Relaxed point defects in BAs (P63mc)

Each is one defect in a periodic cell, named by the atoms that it adds and removes. Nearby atoms may have rearranged, and its site needn't be the most stable one. Unless it was free, the lattice is the bulk crystal's, which may come from another functional.

One As vacancy (As35B36, charge -1, atomic moments summing to 1 μB), loosely relaxed in r2SCAN+rVV10:
71
Lattice="10.0772 0 0 5.0386 8.7271 0 0 0 11.1288" pbc="T T T"
B 3.349 1.936 0.006
B 5.037 4.845 0
B 8.4 4.842 0.007
B 11.751 4.839 0.006
B 6.718 7.758 0.008
B 10.077 7.755 0.001
As 3.32 1.942 2.084
As 6.759 1.951 2.068
As 5.039 4.845 2.082
As 8.411 4.837 2.087
As 11.744 4.818 2.084
As 6.715 7.773 2.088
As 10.076 7.754 2.082
As 13.465 7.783 2.072
B 1.763 0.905 2.84
B 5.042 0.975 2.775
B 8.373 0.952 2.79
B 3.36 3.878 2.78
B 6.724 3.883 2.777
B 10.068 3.995 2.84
B 5.045 6.788 2.778
B 8.387 6.781 2.77
B 11.766 6.786 2.773
As 8.411 0.976 4.835
As 1.682 0.965 4.851
As 5.039 0.969 4.854
As 3.356 3.875 4.862
As 6.72 3.878 4.86
As 10.075 3.882 4.851
As 5.041 6.787 4.861
As 8.396 6.786 4.855
As 11.759 6.786 4.854
B 3.357 1.936 5.567
B 6.721 1.936 5.554
B 10.082 1.941 5.563
B 5.034 4.844 5.56
B 8.395 4.845 5.568
B 11.754 4.845 5.568
B 6.717 7.754 5.568
B 10.076 7.754 5.559
B 13.437 7.759 5.553
As 3.358 1.936 7.649
As 6.716 1.937 7.638
As 10.076 1.937 7.642
As 5.037 4.846 7.645
As 8.397 4.846 7.647
As 11.754 4.846 7.649
As 6.718 7.753 7.647
As 10.075 7.755 7.645
As 13.435 7.753 7.636
B 1.684 0.964 8.349
B 5.041 0.97 8.349
B 8.391 0.964 8.336
B 3.36 3.878 8.35
B 6.719 3.878 8.347
B 5.039 6.788 8.347
B 11.759 6.787 8.348
B 10.076 3.881 8.353
B 8.398 6.786 8.351
As 1.667 0.972 10.445
As 5.035 0.971 10.435
As 8.398 0.968 10.426
As 3.357 3.875 10.431
As 6.721 3.878 10.429
As 10.075 3.861 10.449
As 5.041 6.789 10.431
As 8.399 6.785 10.434
As 11.758 6.782 10.433
B 10.059 1.923 11.025
B 6.719 1.937 11.124
B 13.435 7.756 11.125

One B vacancy (As36B35, charge -3), loosely relaxed in r2SCAN+rVV10:
71
Lattice="10.0772 0 0 5.0386 8.7271 0 0 0 11.1288" pbc="T T T"
As 10.071 1.942 1.987
As 3.346 1.931 2.068
As 6.728 1.928 2.067
As 8.416 4.836 2.065
As 11.744 4.839 2.069
As 5.043 4.851 2.067
As 6.718 7.781 2.064
As 10.075 7.754 2.073
As 13.433 7.776 2.066
B 1.653 0.993 2.797
B 5.038 0.974 2.773
B 8.423 0.988 2.798
B 10.082 3.848 2.801
B 3.362 3.879 2.767
B 6.725 3.877 2.768
B 5.041 6.798 2.766
B 8.391 6.785 2.769
B 11.764 6.786 2.772
As 1.681 0.973 4.864
As 5.041 0.972 4.858
As 8.401 0.97 4.866
As 3.362 3.879 4.854
As 6.725 3.877 4.855
As 10.082 3.878 4.867
As 5.042 6.792 4.854
As 8.396 6.786 4.857
As 11.762 6.786 4.858
B 3.362 1.94 5.57
B 6.716 1.938 5.57
B 10.078 1.937 5.583
B 5.042 4.848 5.561
B 8.399 4.847 5.573
B 11.762 4.848 5.573
B 6.72 7.755 5.571
B 10.077 7.755 5.567
B 13.435 7.753 5.571
As 3.357 1.934 7.652
As 6.722 1.93 7.652
As 10.077 1.935 7.655
As 5.043 4.849 7.65
As 8.407 4.843 7.656
As 11.752 4.844 7.656
As 6.722 7.764 7.654
As 10.076 7.753 7.656
As 13.431 7.761 7.652
B 1.699 0.964 8.369
B 5.041 0.972 8.355
B 8.382 0.959 8.367
B 3.363 3.879 8.352
B 6.725 3.876 8.352
B 10.083 3.891 8.374
B 5.041 6.795 8.351
B 8.396 6.783 8.358
B 11.761 6.783 8.358
As 5.035 0.976 10.438
As 8.464 1.015 10.45
As 3.358 3.876 10.438
As 6.739 3.869 10.438
As 5.042 6.814 10.437
As 8.388 6.778 10.44
As 11.764 6.775 10.44
As 1.598 1.041 10.453
As 10.097 3.759 10.458
B 3.349 1.912 11.103
B 6.722 1.907 11.102
B 8.446 4.835 11.098
B 11.728 4.846 11.103
B 5.048 4.856 11.108
B 6.734 7.803 11.097
B 10.073 7.751 11.115
B 13.413 7.782 11.101

One B vacancy (As36B35, charge -2, atomic moments summing to 0.6 μB), relaxed in r2SCAN+rVV10:
71
Lattice="10.0772 0 0 5.0386 8.7271 0 0 0 11.1288" pbc="T T T"
As 10.081 1.948 1.995
As 3.347 1.934 2.078
As 6.736 1.935 2.08
As 8.416 4.843 2.07
As 11.746 4.84 2.075
As 5.041 4.85 2.074
As 6.722 7.778 2.068
As 10.079 7.758 2.078
As 13.44 7.775 2.077
B 1.656 0.988 2.8
B 5.042 0.976 2.775
B 8.428 0.987 2.8
B 3.361 3.881 2.774
B 6.727 3.883 2.77
B 10.08 3.852 2.803
B 5.046 6.795 2.768
B 8.395 6.788 2.772
B 11.765 6.788 2.774
As 1.682 0.97 4.867
As 5.042 0.975 4.861
As 8.403 0.971 4.869
As 3.36 3.879 4.859
As 6.724 3.88 4.855
As 10.08 3.882 4.869
As 5.043 6.79 4.854
As 8.399 6.787 4.857
As 11.763 6.787 4.86
B 3.362 1.94 5.572
B 6.719 1.941 5.569
B 10.081 1.94 5.579
B 5.04 4.847 5.56
B 8.396 4.85 5.569
B 11.761 4.85 5.573
B 6.72 7.754 5.567
B 10.078 7.757 5.563
B 13.439 7.754 5.568
As 10.085 1.943 7.649
As 5.037 4.844 7.647
As 8.403 4.847 7.648
As 6.722 7.756 7.646
As 10.077 7.754 7.648
As 13.436 7.754 7.648
As 3.356 1.933 7.653
As 6.719 1.937 7.65
As 11.751 4.846 7.653
B 8.39 0.96 8.349
B 5.042 6.787 8.348
B 1.694 0.951 8.361
B 5.041 0.969 8.353
B 3.357 3.876 8.352
B 6.721 3.88 8.35
B 10.074 3.898 8.366
B 8.399 6.785 8.353
B 11.759 6.786 8.354
As 1.593 0.988 10.434
As 5.036 0.972 10.432
As 8.438 0.984 10.411
As 10.058 3.784 10.441
As 3.347 3.873 10.435
As 6.732 3.885 10.434
As 5.048 6.791 10.432
As 8.395 6.783 10.433
As 11.758 6.781 10.432
B 3.331 1.925 11.121
B 6.747 1.94 11.124
B 5.037 4.844 11.119
B 11.726 4.835 11.115
B 8.433 4.855 11.106
B 6.739 7.778 11.105
B 10.079 7.758 11.122
B 13.446 7.775 11.121

One interstitial As atom (As37B36, charge +1), loosely relaxed in r2SCAN+rVV10:
73
Lattice="10.0772 0 0 5.0386 8.7271 0 0 0 11.1288" pbc="T T T"
B 3.386 1.902 0.022
B 6.692 1.906 0.027
B 5.039 4.831 0.017
B 8.388 4.846 0.004
B 11.768 4.848 0.004
B 6.717 7.729 0.009
B 10.08 7.737 0.009
B 13.44 7.725 0.013
As 8.931 2.32 1.703
As 11.174 2.314 1.732
As 3.524 1.887 2.13
As 6.524 1.892 2.137
As 5.036 4.871 2.096
As 8.348 4.905 2.089
As 11.8 4.913 2.089
As 10.08 7.717 2.096
As 6.723 7.751 2.087
As 13.432 7.751 2.09
B 3.397 3.876 2.807
B 6.676 3.875 2.811
B 10.085 3.961 2.794
B 5.043 6.81 2.805
B 8.397 6.804 2.818
B 11.775 6.806 2.819
B 1.854 0.894 2.859
B 5.026 0.867 2.88
B 8.202 0.892 2.856
As 5.041 0.936 4.923
As 1.695 0.953 4.893
As 8.387 0.956 4.889
As 3.373 3.868 4.882
As 6.709 3.868 4.885
As 10.081 3.856 4.866
As 5.042 6.783 4.881
As 8.401 6.778 4.883
As 11.762 6.778 4.884
B 10.077 1.918 5.549
B 3.363 1.928 5.589
B 6.715 1.927 5.589
B 5.039 4.842 5.587
B 8.392 4.831 5.56
B 11.765 4.831 5.56
B 6.721 7.739 5.58
B 10.079 7.727 5.596
B 13.437 7.741 5.581
As 10.08 1.931 7.644
As 8.392 4.838 7.642
As 11.767 4.839 7.642
As 3.367 1.93 7.659
As 6.716 1.93 7.661
As 5.04 4.835 7.667
As 6.72 7.738 7.652
As 10.081 7.734 7.661
As 13.441 7.739 7.654
B 5.043 0.947 8.344
B 1.692 0.952 8.323
B 8.398 0.954 8.33
B 10.082 3.887 8.314
B 3.363 3.865 8.365
B 6.722 3.865 8.365
B 5.044 6.776 8.361
B 8.401 6.775 8.351
B 11.764 6.776 8.352
As 1.722 0.913 10.392
As 5.041 0.939 10.414
As 8.368 0.909 10.406
As 10.083 3.921 10.378
As 5.043 6.765 10.439
As 8.401 6.778 10.429
As 11.765 6.776 10.429
As 3.366 3.855 10.451
As 6.717 3.855 10.451
B 10.094 1.956 11.026

One interstitial As atom (As37B36, charge +3), loosely relaxed in r2SCAN+rVV10:
73
Lattice="10.0772 0 0 5.0386 8.7271 0 0 0 11.1288" pbc="T T T"
B 3.405 1.961 0.03
B 6.672 1.964 0.033
B 5.038 4.79 0.031
B 8.396 4.846 0.015
B 11.771 4.846 0.018
B 10.086 7.766 0.015
As 0.011 0.014 0.716
As 3.372 1.943 2.096
As 6.705 1.945 2.099
As 5.04 4.826 2.099
As 8.395 4.846 2.089
As 11.766 4.849 2.093
As 10.084 7.76 2.09
As 10.075 2.046 2.196
As 6.81 7.698 2.185
As 13.36 7.71 2.187
B 1.708 0.983 2.808
B 5.041 0.966 2.795
B 8.372 0.991 2.813
B 3.36 3.878 2.798
B 6.726 3.881 2.798
B 10.085 3.967 2.831
B 5.047 6.752 2.813
B 8.479 6.752 2.829
B 11.696 6.753 2.829
As 1.688 0.971 4.888
As 5.042 0.969 4.869
As 8.395 0.974 4.89
As 3.362 3.878 4.871
As 6.726 3.881 4.871
As 10.084 3.895 4.897
As 5.043 6.779 4.891
As 8.42 6.78 4.894
As 11.749 6.782 4.894
B 3.368 1.941 5.556
B 6.71 1.944 5.555
B 10.079 1.942 5.555
B 5.042 4.835 5.561
B 8.397 4.843 5.577
B 11.767 4.844 5.577
B 6.727 7.751 5.556
B 10.082 7.765 5.578
B 13.436 7.754 5.557
As 3.372 1.944 7.632
As 6.705 1.946 7.629
As 10.079 1.95 7.63
As 5.041 4.826 7.634
As 8.395 4.844 7.646
As 11.766 4.845 7.647
As 6.731 7.748 7.631
As 10.081 7.765 7.647
As 13.431 7.75 7.632
B 1.682 0.969 8.278
B 5.042 0.973 8.347
B 8.398 0.973 8.278
B 3.363 3.876 8.346
B 6.723 3.878 8.344
B 10.082 3.888 8.333
B 5.044 6.78 8.283
B 8.41 6.785 8.329
B 11.757 6.785 8.332
As 1.795 1.032 10.333
As 8.285 1.04 10.332
As 5.047 6.646 10.337
As 5.042 0.971 10.423
As 3.362 3.875 10.423
As 6.727 3.881 10.42
As 10.09 3.938 10.403
As 8.457 6.767 10.398
As 11.717 6.763 10.4
B 10.078 2.018 11.113
B 6.779 7.715 11.113
B 13.392 7.728 11.118

One interstitial As atom (As37B36, charge -1), loosely relaxed in r2SCAN+rVV10:
73
Lattice="10.0772 0 0 5.0386 8.7271 0 0 0 11.1288" pbc="T T T"
B 3.315 1.9 0.045
B 5.04 4.821 0.023
B 8.412 4.801 0.023
B 11.735 4.809 0.037
B 6.706 7.733 0.021
B 10.065 7.731 0.011
As 9.065 2.095 1.477
As 3.473 1.915 2.127
As 6.585 1.871 2.111
As 8.467 4.8 2.113
As 5.103 4.866 2.1
As 11.858 5.014 2.122
As 10.073 7.738 2.098
As 6.727 7.788 2.105
As 13.443 7.761 2.066
As 11.068 2.501 2.153
B 5.023 0.915 2.835
B 8.238 0.878 2.771
B 6.752 3.846 2.79
B 3.436 3.912 2.805
B 5.06 6.814 2.785
B 8.396 6.769 2.794
B 11.807 6.876 2.794
B 1.865 0.926 2.932
B 10.246 4.159 2.979
As 8.424 0.984 4.823
As 1.725 0.946 4.938
As 5.046 0.957 4.886
As 3.38 3.878 4.885
As 6.732 3.875 4.867
As 5.055 6.786 4.867
As 8.405 6.786 4.875
As 11.778 6.803 4.862
As 10.112 3.939 4.956
B 6.726 1.935 5.541
B 10.103 1.952 5.543
B 13.452 7.758 5.536
B 3.38 1.94 5.609
B 5.052 4.842 5.583
B 8.394 4.856 5.601
B 11.801 4.87 5.607
B 6.729 7.736 5.609
B 10.086 7.745 5.583
As 6.681 1.924 7.603
As 10.051 1.914 7.628
As 13.426 7.711 7.598
As 3.346 1.93 7.675
As 5.042 4.828 7.672
As 8.384 4.84 7.667
As 11.772 4.839 7.668
As 6.715 7.73 7.674
As 10.067 7.734 7.657
B 8.329 0.91 8.214
B 5.019 0.948 8.344
B 10.077 3.875 8.319
B 1.669 0.947 8.353
B 3.363 3.864 8.395
B 6.722 3.85 8.371
B 5.033 6.772 8.362
B 8.393 6.771 8.381
B 11.752 6.773 8.354
As 8.262 0.851 10.233
As 1.633 0.934 10.438
As 4.981 0.939 10.421
As 10.069 3.828 10.383
As 11.737 6.74 10.431
As 5.029 6.759 10.443
As 3.35 3.848 10.484
As 6.717 3.836 10.46
As 8.391 6.754 10.458
B 9.91 1.8 10.835
B 6.66 1.883 11.124
B 13.406 7.71 11.108

One interstitial As atom (As37B36, charge +2, atomic moments summing to 0.6 μB), loosely relaxed in r2SCAN+rVV10:
73
Lattice="10.0772 0 0 5.0386 8.7271 0 0 0 11.1288" pbc="T T T"
B 3.416 1.967 0.019
B 6.656 1.967 0.017
B 5.037 4.799 0.026
B 8.398 4.849 0.015
B 11.771 4.849 0.018
B 10.082 7.766 0.017
As 10.084 0.016 0.676
As 3.371 1.941 2.092
As 6.71 1.941 2.092
As 5.042 4.831 2.097
As 8.403 4.845 2.092
As 11.763 4.847 2.095
As 10.084 7.755 2.095
As 10.078 2.019 2.195
As 6.815 7.697 2.182
As 13.367 7.707 2.183
B 1.713 0.974 2.815
B 5.043 0.966 2.79
B 8.374 0.98 2.819
B 3.362 3.877 2.794
B 6.729 3.879 2.792
B 10.088 3.942 2.823
B 5.052 6.754 2.814
B 8.477 6.754 2.838
B 11.701 6.754 2.83
As 1.695 0.97 4.889
As 5.043 0.969 4.864
As 8.391 0.973 4.891
As 3.365 3.879 4.868
As 6.725 3.881 4.866
As 10.086 3.888 4.893
As 5.045 6.778 4.888
As 8.424 6.777 4.896
As 11.749 6.78 4.893
B 3.372 1.943 5.56
B 6.706 1.946 5.557
B 10.081 1.937 5.561
B 5.043 4.837 5.562
B 8.4 4.841 5.579
B 11.766 4.841 5.579
B 6.73 7.748 5.56
B 10.083 7.765 5.582
B 13.436 7.751 5.562
As 3.373 1.946 7.63
As 10.077 1.946 7.636
As 6.699 1.952 7.624
As 5.041 4.834 7.635
As 8.399 4.843 7.648
As 11.764 4.844 7.65
As 6.733 7.749 7.634
As 13.428 7.752 7.636
As 10.081 7.766 7.65
B 1.692 0.97 8.282
B 5.04 0.976 8.35
B 8.381 0.979 8.275
B 3.365 3.879 8.349
B 6.723 3.883 8.346
B 10.083 3.886 8.344
B 5.045 6.785 8.291
B 8.412 6.784 8.335
B 11.754 6.783 8.339
As 1.811 1.043 10.333
As 8.256 1.058 10.321
As 5.042 6.661 10.344
As 5.036 0.975 10.425
As 3.366 3.88 10.425
As 6.722 3.886 10.423
As 10.092 3.929 10.418
As 8.454 6.769 10.404
As 11.714 6.764 10.408
B 10.059 1.98 11.086
B 6.788 7.727 11.128
B 13.38 7.747 11.107

One interstitial B atom (As36B37, charge +2, atomic moments summing to 0.6 μB), loosely relaxed in r2SCAN+rVV10:
73
Lattice="10.0772 0 0 5.0386 8.7271 0 0 0 11.1288" pbc="T T T"
B 6.755 1.946 0
B 8.404 4.848 0.007
B 11.774 4.835 0.003
B 5.066 4.874 0.001
B 10.077 7.776 0.003
B 10.066 1.849 0.055
B 6.643 7.791 0.051
B 0.955 0.556 0.99
As 6.704 1.942 2.081
As 3.402 1.96 2.059
As 5.036 4.831 2.082
As 8.392 4.842 2.083
As 11.782 4.864 2.079
As 10.107 7.768 2.079
As 13.447 7.76 2.069
As 9.954 2.017 2.155
As 6.727 7.61 2.153
B 1.682 0.966 2.639
B 5.042 0.969 2.792
B 8.349 0.955 2.809
B 3.362 3.879 2.791
B 6.717 3.876 2.796
B 10.108 3.954 2.816
B 5.005 6.75 2.809
B 8.481 6.773 2.815
B 11.774 6.795 2.789
As 1.655 0.954 4.821
As 5.037 0.966 4.867
As 8.374 0.96 4.879
As 3.359 3.877 4.865
As 6.72 3.877 4.873
As 10.08 3.887 4.887
As 5.021 6.77 4.881
As 8.408 6.783 4.888
As 11.755 6.785 4.87
B 3.344 1.929 5.524
B 10.063 1.929 5.536
B 6.705 7.746 5.537
B 6.706 1.941 5.568
B 5.037 4.834 5.569
B 8.394 4.842 5.579
B 11.759 4.844 5.57
B 13.425 7.748 5.571
B 10.076 7.757 5.571
As 3.361 1.938 7.626
As 6.714 1.942 7.64
As 10.06 1.936 7.631
As 5.042 4.84 7.642
As 11.757 4.846 7.649
As 6.71 7.739 7.631
As 13.427 7.75 7.645
As 8.397 4.844 7.667
As 10.076 7.756 7.65
B 1.663 0.957 8.276
B 5.043 0.969 8.332
B 8.39 0.963 8.332
B 3.362 3.882 8.332
B 6.718 3.876 8.349
B 5.031 6.782 8.332
B 11.75 6.783 8.346
B 10.083 3.866 8.352
B 8.392 6.795 8.353
As 8.396 0.939 10.407
As 5.1 0.979 10.407
As 1.858 1.064 10.366
As 3.398 3.924 10.408
As 6.732 3.885 10.426
As 10.103 3.864 10.441
As 5.015 6.801 10.407
As 8.4 6.812 10.44
As 11.736 6.775 10.42
B 3.488 2.01 11.123
B 13.412 7.742 11.118

As in place of one B atom (As37B35, charge +2), loosely relaxed in r2SCAN+rVV10:
72
Lattice="10.0772 0 0 5.0386 8.7271 0 0 0 11.1288" pbc="T T T"
B 3.402 1.941 0.01
B 6.694 1.954 0.011
As 10.102 1.957 0.03
B 8.362 4.869 0.019
B 11.785 4.881 0.013
B 6.717 7.712 0.019
B 13.443 7.725 0.012
B 10.086 7.76 0.004
As 3.368 1.938 2.088
As 6.717 1.943 2.088
As 5.038 4.845 2.076
As 8.394 4.854 2.094
As 11.763 4.853 2.091
As 6.721 7.748 2.095
As 10.083 7.758 2.081
As 13.442 7.752 2.089
As 10.083 1.94 2.365
B 1.723 0.946 2.824
B 5.046 0.966 2.781
B 8.368 0.951 2.821
B 3.365 3.879 2.777
B 6.718 3.883 2.778
B 10.081 3.926 2.824
B 5.044 6.781 2.778
B 8.41 6.794 2.784
B 11.76 6.793 2.782
As 1.703 0.959 4.902
As 5.047 0.97 4.859
As 8.391 0.963 4.899
As 3.365 3.879 4.855
As 6.72 3.882 4.855
As 10.083 3.901 4.901
As 5.044 6.784 4.856
As 8.406 6.791 4.86
As 11.763 6.791 4.859
B 3.376 1.943 5.557
B 6.712 1.946 5.556
B 10.084 1.941 5.572
B 5.04 4.845 5.554
B 8.388 4.857 5.555
B 11.771 4.857 5.556
B 6.722 7.74 5.555
B 13.442 7.745 5.556
B 10.083 7.758 5.557
As 3.379 1.945 7.627
As 6.71 1.947 7.625
As 5.04 4.845 7.635
As 8.385 4.859 7.623
As 11.775 4.859 7.626
As 6.722 7.736 7.623
As 13.442 7.741 7.626
As 10.084 7.759 7.637
As 10.084 1.94 7.662
B 1.707 0.953 8.292
B 5.048 0.971 8.339
B 8.388 0.961 8.293
B 3.363 3.878 8.336
B 6.722 3.881 8.335
B 10.08 3.908 8.289
B 5.045 6.785 8.335
B 8.406 6.791 8.335
B 11.764 6.792 8.338
As 1.884 0.836 10.343
As 8.228 0.867 10.344
As 10.07 4.126 10.341
As 5.054 0.972 10.423
As 3.358 3.875 10.412
As 6.714 3.882 10.412
As 5.041 6.776 10.412
As 8.408 6.793 10.419
As 11.768 6.798 10.422
B 5.033 4.84 11.127

As in place of one B atom (As37B35, charge +1, atomic moments summing to 0.5 μB), loosely relaxed in r2SCAN+rVV10:
72
Lattice="10.0772 0 0 5.0386 8.7271 0 0 0 11.1288" pbc="T T T"
B 3.41 1.945 0.009
B 6.684 1.948 0.005
B 8.373 4.861 0.014
B 11.778 4.871 0.01
B 6.727 7.722 0.012
B 13.427 7.725 0.005
B 10.083 7.759 0.004
As 3.367 1.937 2.084
As 6.721 1.939 2.082
As 5.04 4.849 2.066
As 8.398 4.855 2.092
As 11.76 4.856 2.088
As 6.721 7.758 2.089
As 10.081 7.759 2.082
As 13.441 7.761 2.083
As 10.089 1.96 2.353
B 1.718 0.956 2.826
B 5.048 0.971 2.78
B 8.382 0.962 2.819
B 3.366 3.882 2.772
B 6.719 3.884 2.773
B 10.082 3.931 2.836
B 5.044 6.786 2.772
B 8.406 6.795 2.786
B 11.763 6.797 2.783
As 1.704 0.961 4.902
As 5.046 0.97 4.857
As 8.39 0.965 4.897
As 3.365 3.882 4.853
As 6.72 3.883 4.853
As 10.082 3.904 4.908
As 5.043 6.786 4.852
As 8.406 6.792 4.863
As 11.76 6.793 4.861
B 3.378 1.946 5.557
B 6.709 1.948 5.556
B 10.084 1.94 5.58
B 5.04 4.848 5.556
B 8.387 4.857 5.563
B 11.771 4.859 5.563
B 6.722 7.742 5.559
B 13.44 7.744 5.556
B 10.081 7.76 5.566
As 3.382 1.946 7.625
As 6.706 1.946 7.623
As 5.041 4.848 7.641
As 8.388 4.856 7.631
As 11.773 4.857 7.631
As 6.724 7.736 7.626
As 13.437 7.739 7.625
As 10.082 7.759 7.649
As 10.082 1.933 7.677
B 1.727 0.951 8.293
B 5.045 0.975 8.346
B 8.365 0.951 8.292
B 3.364 3.879 8.339
B 6.723 3.879 8.337
B 10.084 3.909 8.305
B 5.043 6.791 8.338
B 8.403 6.788 8.345
B 11.765 6.789 8.347
As 1.958 0.832 10.317
As 8.145 0.835 10.315
As 10.082 4.114 10.347
As 5.05 0.978 10.429
As 3.364 3.88 10.418
As 6.718 3.877 10.416
As 5.04 6.795 10.416
As 8.402 6.783 10.431
As 11.766 6.786 10.431
As 10.105 1.906 11.123
B 5.038 4.852 11.116
